Relaxed structures: Fd-3m ZnGa2O4(110) on F-43m AlSb(110)

1 cell of ZnGa2O4(110) on 2 of AlSb(110), with [1-10] along [001]; the film is strained by +4.8% and +4.8% in the plane and −3.0% along its normal. The learned potential PET-MAD placed the film on the substrate, for up to three pairs of terminations. DFT then relaxed up to 6 Å on each side of the interface, with the rest of the substrate held and the rest of the film rigid, and the same atoms of each slab alone.

The strained slab of Fd-3m ZnGa2O4(110) alone (28 Ga, 56 O and 14 Zn atoms), relaxed in r2SCAN+rVV10:
98
Lattice="0 6.1652 0 -8.7189 0 0 0 0 33.6" pbc="T T F"
O -4.874 5.363 6.725
O -8.509 5.363 7.03
Ga -6.59 5.363 7.086
Zn -3.435 5.362 8.029
O -2.108 0.746 8.304
O -2.108 3.814 8.304
O -6.881 0.648 8.37
Ga -0.243 0.574 8.397
O -6.881 3.912 8.37
Ga -0.243 3.986 8.397
Zn -5.931 2.28 8.656
Ga -2.392 2.28 9.42
O -0.197 2.28 9.382
O -4.374 2.28 9.747
O -8.699 5.363 9.735
Ga -6.648 5.363 9.78
O -4.643 5.364 9.801
O -6.526 0.623 11.13
Ga -4.441 0.726 11.107
O -2.464 0.908 11.092
Zn -7.753 2.28 11.095
O -2.465 3.654 11.093
Ga -4.442 3.835 11.106
O -6.526 3.937 11.13
Zn -1.389 5.363 11.162
O -4.382 2.28 12.401
O -4.611 5.364 12.401
Ga -2.317 2.281 12.519
Ga -6.675 5.363 12.518
O -0.251 2.28 12.635
O -0.023 5.362 12.635
O -6.811 0.593 13.946
Ga -0.137 0.739 13.945
O -2.182 0.884 13.945
Zn -5.638 2.282 13.945
O -2.177 3.672 13.945
Ga -0.137 3.82 13.945
O -6.816 3.971 13.946
Zn -3.355 5.362 13.945
O -0.252 2.281 15.256
O -0.022 5.363 15.256
Ga -2.316 2.28 15.373
Ga -6.677 5.363 15.374
O -4.382 2.28 15.491
O -4.61 5.363 15.49
O -6.536 0.589 16.801
Ga -4.496 0.738 16.801
O -2.456 0.889 16.801
Zn -7.714 2.279 16.801
O -2.451 3.676 16.801
Ga -4.497 3.821 16.8
O -6.541 3.967 16.8
Zn -1.278 5.365 16.801
O -4.382 2.28 18.111
O -4.611 5.364 18.111
Ga -2.317 2.281 18.229
Ga -6.675 5.363 18.228
O -0.251 2.28 18.345
O -0.023 5.362 18.346
O -6.811 0.593 19.656
Ga -0.137 0.739 19.656
O -2.182 0.884 19.656
Zn -5.638 2.282 19.656
O -2.177 3.672 19.656
Ga -0.137 3.82 19.656
O -6.816 3.971 19.656
Zn -3.355 5.362 19.656
O -0.252 2.281 20.967
O -0.022 5.363 20.966
Ga -2.316 2.28 21.084
Ga -6.677 5.363 21.085
O -4.382 2.28 21.201
O -4.61 5.363 21.201
Zn -1.391 5.363 22.436
O -6.527 0.624 22.472
Ga -4.442 0.724 22.498
O -2.465 0.907 22.511
Zn -7.751 2.28 22.506
O -2.464 3.655 22.511
Ga -4.441 3.836 22.498
O -6.527 3.937 22.471
Ga -6.649 5.362 23.823
O -4.647 5.364 23.804
O -4.371 2.281 23.859
O -8.698 5.362 23.868
Ga -2.392 2.281 24.185
O -0.202 2.283 24.217
Zn -5.915 2.279 24.965
Ga -0.239 0.578 25.202
O -6.888 0.657 25.237
O -6.885 3.903 25.238
Ga -0.241 3.984 25.205
O -2.105 0.748 25.307
O -2.106 3.813 25.309
Zn -3.424 5.362 25.574
Ga -6.592 5.363 26.517
O -8.509 5.362 26.567
O -4.874 5.366 26.873
